Relaxed structures from a DFT study of the C49 ZrSi2(001) / 7 atomic planes of N-terminated rock-salt TiN(111) / C49 ZrSi2(001) junction

They can include metastable forms and reference structures, such as a clean host or a free molecule. Learned potentials proposed many of the starting structures, and made any amorphous part.

The stack (N60Si112Ti45Zr56), relaxed in r2SCAN under constraints:
273
Lattice="7.7447 0 0 3.3104 14.4426 0 0 0 46" pbc="T T F"
Si 5.581 0.299 6.5
Si 1.173 1.388 6.5
Zr 3.897 2.616 6.5
Si 6.409 3.91 6.5
Si 2.001 4.998 6.5
Zr 4.725 6.226 6.5
Si 7.237 7.521 6.5
Si 2.829 8.609 6.5
Zr 5.553 9.837 6.5
Si 8.064 11.131 6.5
Si 3.656 12.22 6.5
Zr 6.38 13.448 6.5
Si 2.669 1.007 8.324
Si 6.006 2.095 8.324
Zr 8.518 3.389 8.324
Si 3.497 4.618 8.324
Si 6.834 5.706 8.324
Zr 9.345 7 8.324
Si 4.325 8.228 8.324
Si 7.661 9.316 8.324
Zr 10.173 10.611 8.324
Si 5.152 11.839 8.324
Si 8.489 12.927 8.324
Zr 11.001 14.221 8.324
Si 5.581 0.299 10.149
Si 1.173 1.388 10.149
Zr 3.897 2.616 10.149
Si 6.409 3.91 10.149
Si 2.001 4.998 10.149
Zr 4.725 6.226 10.149
Si 7.237 7.521 10.149
Si 2.829 8.609 10.149
Zr 5.553 9.837 10.149
Si 8.064 11.131 10.149
Si 3.656 12.22 10.149
Zr 6.38 13.448 10.149
Si 2.681 1.005 11.971
Si 6.003 2.102 11.968
Zr 0.787 3.393 12.002
Si 3.507 4.63 11.982
Si 6.823 5.706 11.977
Zr 9.343 6.997 11.998
Si 4.305 8.233 11.974
Si 7.641 9.314 11.981
Zr 10.166 10.607 11.993
Si 5.148 11.827 11.976
Si 8.475 12.926 11.971
Zr 3.262 14.214 11.989
Si 5.56 0.284 13.795
Si 1.231 1.359 13.811
Zr 3.871 2.631 13.827
Si 6.405 3.951 13.815
Si 2.049 5.021 13.828
Zr 4.683 6.271 13.833
Si 7.213 7.552 13.83
Si 2.795 8.619 13.804
Zr 5.473 9.833 13.818
Si 8.02 11.1 13.825
Si 3.654 12.19 13.805
Zr 6.331 13.437 13.814
Zr 0.841 3.373 15.544
Si 6.057 2.088 15.567
Si 6.853 5.668 15.608
Zr 9.297 7.006 15.628
Si 7.599 9.298 15.618
Zr 10.102 10.652 15.644
Si 8.522 12.971 15.557
Zr 3.295 14.187 15.554
Si 2.557 0.986 15.74
Si 3.424 4.734 15.735
Si 4.04 8.313 15.727
Si 4.981 11.815 15.703
Si 5.525 0.355 17.239
Si 6.412 3.862 17.237
Zr 3.998 2.644 17.259
Zr 6.434 13.21 17.378
Zr 4.872 6.483 17.47
Zr 5.456 9.715 17.505
Si 7.772 7.69 17.965
Si 8.489 10.754 17.985
Si 3.318 11.689 18.04
Si 0.641 0.105 18.107
Si 1.308 3.008 18.136
Si 2.022 5.886 18.091
N 7.387 9.39 18.752
N 5.849 3.609 18.931
N 6.624 6.64 18.925
N 4.885 11.348 18.921
N 7.804 12.155 18.9
N 5.204 0.721 18.965
N 8.108 1.678 18.966
N 8.781 4.594 18.983
N 3.57 5.58 18.991
N 9.242 7.369 19.044
N 4.423 8.415 18.971
N 9.967 10.512 19.034
N 10.734 13.231 18.996
N 5.542 14.233 19.042
N 2.874 2.67 19.091
Ti 4.704 2.346 20.167
Ti 5.372 5.251 20.158
Ti 3.321 7.267 20.174
Ti 3.885 9.992 20.216
Ti 6.632 11.003 20.203
Ti 7.322 13.891 20.187
Ti 6.774 0.429 20.272
Ti 1.95 1.347 20.335
Ti 7.431 3.308 20.269
Ti 2.628 4.301 20.336
Ti 8.095 6.146 20.312
Ti 6.039 8.137 20.256
Ti 8.861 9.085 20.292
Ti 9.436 12.05 20.313
Ti 4.586 12.873 20.324
N 6.347 2.027 21.45
N 4.877 6.851 21.434
N 0.73 0.084 21.485
N 3.576 1.066 21.465
N 1.397 2.998 21.484
N 4.244 3.963 21.454
N 6.999 4.899 21.475
N 2.066 5.891 21.486
N 7.689 7.81 21.472
N 2.728 8.771 21.484
N 5.522 9.73 21.455
N 8.333 10.694 21.452
N 3.37 11.644 21.489
N 6.216 12.606 21.469
N 9 13.614 21.476
Ti 5.857 3.647 22.633
Ti 5.198 0.749 22.659
Ti 3.058 2.68 22.714
Ti 3.713 5.575 22.724
Ti 6.518 6.527 22.671
Ti 9.322 7.477 22.714
Ti 4.385 8.454 22.71
Ti 7.193 9.43 22.706
Ti 9.997 10.381 22.748
Ti 5.057 11.332 22.696
Ti 7.848 12.322 22.654
Ti 5.713 14.227 22.706
Ti 8.007 1.716 22.76
Ti 8.667 4.585 22.766
Ti 10.658 13.261 22.786
N 4.73 2.381 23.934
N 7.515 3.293 23.944
N 5.401 5.263 23.931
N 6.043 8.136 23.936
N 8.827 9.098 23.948
N 6.705 11.016 23.933
N 9.516 12.009 23.945
N 7.373 13.909 23.936
N 6.858 0.437 23.97
N 1.884 1.399 23.954
N 2.555 4.301 23.95
N 8.182 6.213 23.968
N 3.249 7.178 23.965
N 3.894 10.057 23.986
N 4.527 12.944 23.966
Ti 3.51 1.118 25.084
Ti 6.431 2.036 25.147
Ti 4.184 4.035 25.096
Ti 7.08 4.857 25.106
Ti 7.654 7.822 25.127
Ti 8.42 10.761 25.107
Ti 6.143 12.607 25.084
Ti 1.448 3.016 25.233
Ti 2.139 5.905 25.216
Ti 4.885 6.915 25.204
Ti 2.732 8.771 25.164
Ti 5.45 9.64 25.246
Ti 9.084 13.599 25.151
Ti 0.756 0.119 25.253
Ti 3.398 11.657 25.261
N 5.896 14.237 26.328
N 3.228 2.675 26.378
N 5.782 3.676 26.424
N 6.548 6.396 26.385
N 4.347 8.493 26.448
N 7.274 9.539 26.375
N 5.201 11.327 26.428
N 7.734 12.313 26.436
N 5.097 0.786 26.454
N 8.001 1.744 26.454
N 8.712 4.752 26.52
N 3.886 5.56 26.499
N 9.891 10.267 26.495
N 10.666 13.298 26.488
N 9.128 7.517 26.667
Si 4.82 2.36 27.312
Si 6.748 11.021 27.329
Si 7.462 13.899 27.283
Si 5.453 5.219 27.379
Si 8.026 6.154 27.434
Si 8.743 9.218 27.454
Zr 3.315 7.193 27.914
Zr 3.899 10.424 27.95
Zr 2.336 3.697 28.041
Si 7.681 2.109 28.18
Si 10.104 13.045 28.182
Zr 4.773 14.262 28.161
Si 2.904 1.478 29.679
Si 3.79 5.092 29.716
Si 4.731 8.594 29.691
Si 5.347 12.172 29.684
Zr 6.413 6.255 29.775
Si 8.917 7.609 29.801
Zr 7.219 9.9 29.791
Si 9.662 11.239 29.811
Si 7.148 0.376 29.852
Zr 5.476 2.719 29.865
Si 7.993 3.936 29.862
Zr 7.93 13.534 29.875
Si 4.23 1.106 31.608
Si 7.645 2.181 31.623
Zr 2.44 3.47 31.605
Si 5.117 4.717 31.614
Si 8.496 5.807 31.593
Zr 3.298 7.074 31.601
Si 5.976 8.288 31.615
Si 9.303 9.355 31.589
Zr 4.088 10.636 31.586
Si 6.722 11.886 31.591
Si 10.11 12.956 31.604
Zr 4.9 14.276 31.592
Si 2.78 1.46 33.448
Zr 5.509 2.693 33.429
Si 8.041 3.981 33.448
Si 3.622 5.08 33.443
Zr 6.35 6.3 33.425
Si 8.874 7.593 33.437
Si 4.466 8.674 33.445
Zr 7.173 9.91 33.42
Si 9.692 11.201 33.442
Si 5.264 12.277 33.436
Zr 7.983 13.514 33.416
Si 7.202 0.362 33.451
Si 4.287 1.077 35.269
Si 7.624 2.165 35.269
Zr 2.391 3.459 35.269
Si 5.115 4.687 35.269
Si 8.451 5.776 35.269
Zr 3.218 7.07 35.269
Si 5.942 8.298 35.269
Si 9.279 9.386 35.269
Zr 4.046 10.681 35.269
Si 6.77 11.909 35.269
Si 10.107 12.997 35.269
Zr 4.873 14.291 35.269
Si 7.199 0.369 37.094
Si 2.791 1.457 37.094
Zr 5.515 2.686 37.094
Si 8.027 3.98 37.094
Si 3.619 5.068 37.094
Zr 6.343 6.296 37.094
Si 8.854 7.591 37.094
Si 4.446 8.679 37.094
Zr 7.17 9.907 37.094
Si 9.682 11.201 37.094
Si 5.274 12.289 37.094
Zr 7.998 13.517 37.094
Si 4.287 1.077 38.918
Si 7.624 2.165 38.918
Zr 2.391 3.459 38.918
Si 5.115 4.687 38.918
Si 8.451 5.776 38.918
Zr 3.218 7.07 38.918
Si 5.942 8.298 38.918
Si 9.279 9.386 38.918
Zr 4.046 10.681 38.918
Si 6.77 11.909 38.918
Si 10.107 12.997 38.918
Zr 4.873 14.291 38.918

The stack (N60Si112Ti45Zr56), relaxed in r2SCAN under constraints:
273
Lattice="7.7447 0 0 3.3104 14.4426 0 0 0 46" pbc="T T F"
Si 5.626 0.525 6.5
Si 1.218 1.613 6.5
Zr 3.942 2.841 6.5
Si 6.454 4.136 6.5
Si 2.046 5.224 6.5
Zr 4.77 6.452 6.5
Si 7.282 7.746 6.5
Si 2.874 8.835 6.5
Zr 5.598 10.063 6.5
Si 8.109 11.357 6.5
Si 3.701 12.445 6.5
Zr 6.425 13.673 6.5
Zr 7.735 0.005 8.324
Si 2.714 1.233 8.324
Si 6.051 2.321 8.324
Zr 8.563 3.615 8.324
Si 3.542 4.843 8.324
Si 6.879 5.931 8.324
Zr 9.39 7.226 8.324
Si 4.37 8.454 8.324
Si 7.706 9.542 8.324
Zr 10.218 10.837 8.324
Si 5.197 12.065 8.324
Si 8.534 13.153 8.324
Si 5.626 0.525 10.149
Si 1.218 1.613 10.149
Zr 3.942 2.841 10.149
Si 6.454 4.136 10.149
Si 2.046 5.224 10.149
Zr 4.77 6.452 10.149
Si 7.282 7.746 10.149
Si 2.874 8.835 10.149
Zr 5.598 10.063 10.149
Si 8.109 11.357 10.149
Si 3.701 12.445 10.149
Zr 6.425 13.673 10.149
Zr 7.741 0.001 11.99
Si 2.723 1.235 11.966
Si 6.043 2.326 11.97
Zr 8.57 3.621 11.995
Si 3.546 4.859 11.98
Si 6.866 5.935 11.984
Zr 9.388 7.221 12.002
Si 4.361 8.456 11.973
Si 7.69 9.536 11.993
Zr 10.214 10.827 11.996
Si 5.2 12.047 11.972
Si 8.522 13.151 11.976
Si 5.603 0.536 13.769
Si 1.261 1.605 13.8
Zr 3.907 2.863 13.815
Si 6.446 4.175 13.813
Si 2.069 5.244 13.821
Zr 4.726 6.49 13.832
Si 7.262 7.747 13.835
Si 2.87 8.82 13.808
Zr 5.535 10.05 13.846
Si 8.086 11.333 13.822
Si 3.718 12.418 13.793
Zr 6.379 13.677 13.807
Zr 3.327 14.431 15.533
Si 6.074 2.309 15.576
Zr 0.863 3.603 15.564
Si 6.878 5.893 15.624
Zr 9.334 7.214 15.64
Zr 10.207 10.847 15.62
Si 8.547 13.174 15.585
Si 2.59 1.266 15.718
Si 3.451 4.947 15.707
Si 7.711 9.552 15.657
Si 5.036 12.052 15.685
Si 4.09 8.515 15.76
Si 5.548 0.576 17.247
Zr 4.022 2.93 17.288
Si 6.443 4.044 17.265
Si 8.087 11.499 17.306
Zr 6.427 13.561 17.288
Zr 4.858 6.63 17.504
Zr 5.574 9.943 17.484
Si 7.674 7.78 18.033
Si 0.606 0.151 18.134
Si 1.294 3.045 18.141
Si 1.983 5.909 18.063
Si 3.227 11.642 18.113
N 5.826 3.646 18.929
N 7.208 9.286 18.944
N 7.819 12.308 18.92
N 5.216 0.764 18.994
N 8.089 1.733 18.98
N 8.749 4.628 18.998
N 3.534 5.604 18.951
N 6.58 6.62 18.954
N 9.19 7.39 19.007
N 4.418 8.442 18.99
N 4.878 11.381 18.964
N 10.726 13.258 18.978
N 2.861 2.697 19.092
N 10.038 10.514 19.131
N 5.511 14.287 19.088
Ti 8.892 9.221 20.132
Ti 6.668 11.015 20.143
Ti 4.679 2.381 20.188
Ti 5.323 5.28 20.174
Ti 3.249 7.274 20.175
Ti 3.906 9.984 20.209
Ti 7.326 13.932 20.175
Ti 6.771 0.469 20.302
Ti 7.401 3.339 20.28
Ti 2.597 4.328 20.338
Ti 8.054 6.164 20.323
Ti 6.001 8.141 20.258
Ti 9.44 12.059 20.285
Ti 4.584 12.909 20.311
Ti 1.918 1.412 20.368
N 4.831 6.869 21.439
N 5.557 9.772 21.433
N 8.338 10.725 21.419
N 6.238 12.634 21.443
N 0.723 0.117 21.501
N 3.565 1.088 21.472
N 6.309 2.059 21.48
N 1.366 3.038 21.5
N 4.198 3.986 21.477
N 6.951 4.933 21.491
N 2.031 5.924 21.478
N 7.661 7.825 21.458
N 2.694 8.809 21.45
N 3.385 11.689 21.482
N 8.986 13.648 21.474
Ti 5.169 0.773 22.73
Ti 7.974 1.739 22.743
Ti 3.029 2.684 22.731
Ti 5.83 3.688 22.656
Ti 8.63 4.621 22.741
Ti 3.696 5.608 22.701
Ti 6.465 6.545 22.725
Ti 9.296 7.53 22.699
Ti 4.385 8.5 22.65
Ti 7.198 9.447 22.667
Ti 10.004 10.43 22.708
Ti 5.068 11.374 22.651
Ti 7.868 12.341 22.68
Ti 5.706 14.253 22.692
Ti 10.636 13.303 22.759
N 2.527 4.319 23.946
N 8.117 6.266 23.942
N 3.214 7.215 23.922
N 6.016 8.178 23.926
N 8.825 9.13 23.916
N 3.912 10.095 23.9
N 6.752 11.041 23.898
N 4.578 12.962 23.921
N 6.816 0.453 23.985
N 1.901 1.406 23.97
N 4.667 2.386 23.99
N 7.437 3.355 23.963
N 5.308 5.283 23.971
N 9.522 12.014 23.957
N 7.402 13.958 23.962
Ti 2.711 8.791 25.135
Ti 5.559 9.779 25.111
Ti 3.44 11.665 25.138
Ti 6.323 12.665 25.069
Ti 0.741 0.154 25.185
Ti 6.275 2.051 25.247
Ti 1.337 3.023 25.224
Ti 4.149 4.01 25.201
Ti 6.919 4.989 25.211
Ti 1.982 5.948 25.216
Ti 4.824 6.964 25.224
Ti 7.641 7.87 25.197
Ti 8.453 10.707 25.175
Ti 3.505 1.02 25.291
Ti 9.06 13.568 25.263
N 7.99 1.768 26.21
N 8.633 4.644 26.186
N 2.992 2.684 26.322
N 3.673 5.683 26.308
N 9.302 7.537 26.255
N 4.4 8.627 26.27
N 5.187 11.476 26.305
N 5.671 14.123 26.333
N 5.756 3.704 26.384
N 6.485 6.608 26.407
N 7.209 9.571 26.431
N 5.213 0.755 26.485
N 7.835 12.191 26.466
N 3.112 13.299 26.549
N 2.404 10.339 26.58
Si 6.68 11.04 27.325
Si 4.727 12.989 27.343
Si 3.75 9.587 27.619
Zr 8.806 8.698 27.917
Zr 7.191 1.156 28.041
Si 2.735 2.518 28.003
Si 3.597 5.906 27.991
Zr 9.6 12.148 27.973
Si 4.71 0.161 28.121
Si 5.681 3.63 28.147
Zr 8.123 5.005 28.132
Si 6.376 7.144 28.108
Si 0.815 2.885 29.688
Si 1.709 6.586 29.704
Si 2.44 10.162 29.742
Zr 5.127 11.35 29.666
Si 3.382 13.674 29.713
Zr 2.624 0.578 29.832
Si 5.178 1.849 29.845
Zr 4.257 7.783 29.807
Si 6.765 9.03 29.824
Si 7.598 12.724 29.826
Zr 3.494 4.155 29.929
Si 5.996 5.441 29.851
Si 4.747 0.011 31.604
Zr 7.299 1.3 31.626
Si 2.187 2.55 31.627
Zr 8.134 4.937 31.619
Si 3.046 6.206 31.63
Si 6.419 7.279 31.607
Zr 8.938 8.56 31.613
Si 3.862 9.813 31.581
Si 7.218 10.874 31.578
Zr 9.759 12.154 31.612
Si 4.719 13.345 31.593
Si 5.617 3.629 31.668
Zr 2.625 0.548 33.419
Zr 3.451 4.174 33.444
Zr 4.285 7.795 33.425
Si 6.806 9.081 33.449
Si 2.389 10.165 33.447
Zr 5.106 11.386 33.419
Si 3.229 13.757 33.446
Si 5.155 1.849 33.463
Si 0.724 2.935 33.457
Si 5.984 5.462 33.46
Si 1.563 6.562 33.454
Si 7.628 12.681 33.452
Si 4.737 0.037 35.277
Zr 7.249 1.331 35.277
Si 2.228 2.559 35.277
Si 5.565 3.647 35.277
Zr 8.076 4.942 35.277
Si 3.055 6.17 35.277
Si 6.392 7.258 35.277
Zr 8.904 8.553 35.277
Si 3.883 9.781 35.277
Si 7.22 10.869 35.277
Zr 9.731 12.163 35.277
Si 4.711 13.391 35.277
Zr 2.628 0.557 37.101
Si 5.14 1.852 37.101
Si 0.732 2.94 37.101
Zr 3.456 4.168 37.101
Si 5.967 5.463 37.101
Si 1.559 6.551 37.101
Zr 4.283 7.779 37.101
Si 6.795 9.073 37.101
Si 2.387 10.161 37.101
Zr 5.111 11.389 37.101
Si 7.623 12.684 37.101
Si 3.215 13.772 37.101
Si 4.737 0.037 38.926
Zr 7.249 1.331 38.926
Si 2.228 2.559 38.926
Si 5.565 3.647 38.926
Zr 8.076 4.942 38.926
Si 3.055 6.17 38.926
Si 6.392 7.258 38.926
Zr 8.904 8.553 38.926
Si 3.883 9.781 38.926
Si 7.22 10.869 38.926
Zr 9.731 12.163 38.926
Si 4.711 13.391 38.926

The stack (N60Si110Ti45Zr55), relaxed in r2SCAN under constraints:
270
Lattice="7.7447 0 0 3.3104 14.4426 0 0 0 46" pbc="T T F"
Si 5.685 0.471 6.5
Si 1.277 1.559 6.5
Zr 4.001 2.787 6.5
Si 6.513 4.081 6.5
Si 2.105 5.17 6.5
Zr 4.829 6.398 6.5
Si 7.34 7.692 6.5
Si 2.932 8.78 6.5
Zr 5.656 10.008 6.5
Si 8.168 11.303 6.5
Si 3.76 12.391 6.5
Zr 6.484 13.619 6.5
Si 2.773 1.178 8.324
Si 6.11 2.266 8.324
Zr 0.877 3.561 8.324
Si 3.601 4.789 8.324
Si 6.938 5.877 8.324
Zr 1.704 7.172 8.324
Si 4.428 8.4 8.324
Si 7.765 9.488 8.324
Zr 2.532 10.782 8.324
Si 5.256 12.01 8.324
Si 8.593 13.098 8.324
Zr 3.36 14.393 8.324
Si 5.685 0.471 10.149
Si 1.277 1.559 10.149
Zr 4.001 2.787 10.149
Si 6.513 4.081 10.149
Si 2.105 5.17 10.149
Zr 4.829 6.398 10.149
Si 7.34 7.692 10.149
Si 2.932 8.78 10.149
Zr 5.656 10.008 10.149
Si 8.168 11.303 10.149
Si 3.76 12.391 10.149
Zr 6.484 13.619 10.149
Si 2.774 1.174 11.973
Si 6.101 2.269 11.974
Zr 0.884 3.558 12.002
Si 3.609 4.796 11.972
Si 6.926 5.878 11.979
Zr 1.704 7.17 11.999
Si 4.417 8.41 11.974
Si 7.754 9.488 11.982
Zr 2.53 10.788 11.998
Si 5.254 12 11.977
Si 8.576 13.098 11.977
Zr 3.363 14.383 11.994
Si 5.662 0.45 13.807
Si 1.302 1.528 13.808
Zr 3.963 2.801 13.819
Si 6.486 4.097 13.782
Si 2.153 5.169 13.816
Zr 4.775 6.433 13.825
Si 7.329 7.71 13.819
Si 2.904 8.812 13.794
Zr 5.613 10.012 13.823
Si 8.15 11.301 13.827
Si 3.767 12.365 13.822
Zr 6.433 13.615 13.814
Zr 0.91 3.544 15.542
Si 6.143 2.273 15.582
Si 6.91 5.869 15.614
Zr 1.709 7.159 15.608
Si 7.766 9.439 15.631
Si 8.599 13.141 15.587
Zr 3.387 14.359 15.6
Si 2.628 1.16 15.722
Si 3.497 4.858 15.728
Si 4.172 8.527 15.693
Zr 10.209 10.837 15.654
Si 5.106 11.986 15.711
Si 5.628 0.564 17.259
Zr 4.053 2.745 17.27
Si 6.447 4.072 17.254
Si 7.326 7.537 17.336
Zr 4.85 6.63 17.378
Zr 6.498 13.438 17.414
Zr 5.646 9.922 17.484
Si 8.489 11.116 18.027
Si 3.494 12.113 17.974
Si 0.775 0.484 18.11
Si 1.428 3.395 18.155
Si 2.094 6.326 18.164
N 5.311 1.119 18.948
N 6.7 6.888 18.935
N 7.418 9.922 18.905
N 10.078 10.919 18.902
N 5.023 11.738 18.86
N 7.936 12.583 18.948
N 2.357 0.168 19.036
N 0.484 2.053 18.982
N 6.003 3.969 18.987
N 1.163 4.964 18.996
N 4.543 8.773 18.968
N 10.854 13.621 19.01
N 3 3.051 19.112
N 3.693 5.915 19.066
N 9.457 7.725 19.169
Ti 4.834 2.715 20.197
Ti 5.508 5.612 20.162
Ti 3.467 7.636 20.175
Ti 6.208 8.53 20.17
Ti 8.976 9.381 20.153
Ti 3.975 10.385 20.171
Ti 6.738 11.404 20.216
Ti 7.456 14.279 20.188
Ti 6.904 0.818 20.27
Ti 7.564 3.666 20.31
Ti 8.238 6.531 20.306
Ti 9.565 12.436 20.279
Ti 4.693 13.29 20.332
Ti 2.067 1.725 20.362
Ti 2.744 4.65 20.377
N 5.03 7.212 21.43
N 7.818 8.182 21.435
N 2.853 9.15 21.428
N 5.667 10.104 21.399
N 8.451 11.075 21.404
N 3.486 12.032 21.447
N 0.854 0.476 21.487
N 3.692 1.443 21.491
N 6.458 2.403 21.485
N 1.533 3.361 21.519
N 4.364 4.324 21.487
N 7.128 5.273 21.483
N 2.192 6.232 21.521
N 6.341 13 21.468
N 9.097 13.983 21.473
Ti 9.477 7.869 22.643
Ti 4.546 8.859 22.605
Ti 5.164 11.686 22.625
Ti 2.52 0.128 22.711
Ti 5.312 1.119 22.682
Ti 8.125 2.089 22.746
Ti 5.978 4.034 22.666
Ti 3.855 5.956 22.727
Ti 6.659 6.894 22.702
Ti 7.335 9.798 22.695
Ti 10.113 10.752 22.68
Ti 7.957 12.682 22.704
Ti 10.764 13.665 22.704
Ti 3.188 3.039 22.795
Ti 8.764 4.931 22.785
N 8.312 6.584 23.941
N 3.384 7.558 23.884
N 6.184 8.536 23.906
N 8.948 9.496 23.909
N 4.032 10.433 23.888
N 6.842 11.369 23.929
N 9.585 12.357 23.931
N 4.683 13.317 23.902
N 6.958 0.799 23.955
N 2.058 1.78 24.002
N 4.835 2.74 23.975
N 7.646 3.704 24
N 2.707 4.64 23.998
N 5.505 5.639 23.956
N 7.49 14.284 23.964
Ti 2.819 9.126 25.029
Ti 6.486 2.42 25.103
Ti 7.85 8.207 25.14
Ti 5.701 10.127 25.14
Ti 3.487 12.083 25.053
Ti 6.365 12.953 25.092
Ti 0.872 0.61 25.202
Ti 2.12 6.145 25.226
Ti 5.127 7.276 25.164
Ti 9.14 13.974 25.208
Ti 3.628 1.308 25.307
Ti 4.362 4.459 25.277
Ti 7.096 5.302 25.259
Ti 8.537 11.073 25.325
Ti 1.636 3.36 25.392
N 2.459 0.014 26.284
N 3.877 6.112 26.268
N 6.719 6.972 26.277
N 2.482 10.758 26.268
N 3.183 13.631 26.341
N 5.333 1.23 26.448
N 8.09 2.084 26.409
N 1.84 7.858 26.35
N 4.385 8.864 26.428
N 7.314 9.83 26.36
N 5.035 11.7 26.425
N 7.972 12.681 26.369
N 3.303 3.031 26.477
N 5.916 3.914 26.495
N 8.741 5.016 26.454
Si 3.423 7.522 27.239
Si 4.784 13.307 27.223
Si 4.804 2.72 27.349
Si 3.902 10.449 27.257
Zr 7.639 3.684 27.777
Zr 8.245 6.972 27.817
Zr 6.826 0.41 27.912
Si 7.364 9.609 28.09
Si 8.132 12.961 28.084
Si 9.723 8.958 29.433
Si 10.519 12.48 29.461
Si 0.525 1.714 29.638
Si 1.339 5.204 29.601
Si 7.049 11.46 29.626
Si 4.612 0.6 29.702
Zr 3.028 2.949 29.677
Si 5.491 4.284 29.727
Zr 3.765 6.562 29.743
Si 6.242 7.87 29.661
Zr 4.505 10.211 29.813
Zr 5.425 13.794 29.764
Zr 6.796 0.121 31.441
Si 5.085 2.469 31.449
Zr 8.438 7.306 31.428
Si 1.779 1.362 31.533
Zr 7.636 3.715 31.491
Si 2.592 4.922 31.522
Si 5.904 6.037 31.484
Si 3.273 8.564 31.472
Si 6.73 9.604 31.466
Zr 9.252 10.931 31.466
Si 4.095 12.234 31.482
Si 7.572 13.268 31.487
Si 4.657 0.627 33.324
Si 7.985 1.728 33.324
Zr 2.968 2.954 33.33
Si 5.485 4.256 33.331
Si 8.816 5.335 33.321
Zr 3.782 6.576 33.32
Si 6.309 7.86 33.325
Si 9.612 8.942 33.321
Zr 4.589 10.179 33.3
Si 7.135 11.453 33.321
Si 10.433 12.564 33.328
Zr 5.433 13.78 33.321
Zr 6.749 0.116 35.153
Si 1.728 1.344 35.153
Si 5.065 2.432 35.153
Zr 7.576 3.727 35.153
Si 2.556 4.955 35.153
Si 5.892 6.043 35.153
Zr 8.404 7.337 35.153
Si 3.383 8.565 35.153
Si 6.72 9.654 35.153
Zr 9.231 10.948 35.153
Si 4.211 12.176 35.153
Si 7.547 13.264 35.153
Si 4.64 0.637 36.978
Si 7.977 1.725 36.978
Zr 2.956 2.953 36.978
Si 5.467 4.247 36.978
Si 8.804 5.335 36.978
Zr 3.784 6.564 36.978
Si 6.295 7.858 36.978
Si 9.632 8.946 36.978
Zr 4.611 10.174 36.978
Si 7.123 11.469 36.978
Si 10.459 12.557 36.978
Zr 5.439 13.785 36.978
Zr 6.749 0.116 38.802
Si 1.728 1.344 38.802
Si 5.065 2.432 38.802
Zr 7.576 3.727 38.802
Si 2.556 4.955 38.802
Si 5.892 6.043 38.802
Zr 8.404 7.337 38.802
Si 3.383 8.565 38.802
Si 6.72 9.654 38.802
Zr 9.231 10.948 38.802
Si 4.211 12.176 38.802
Si 7.547 13.264 38.802
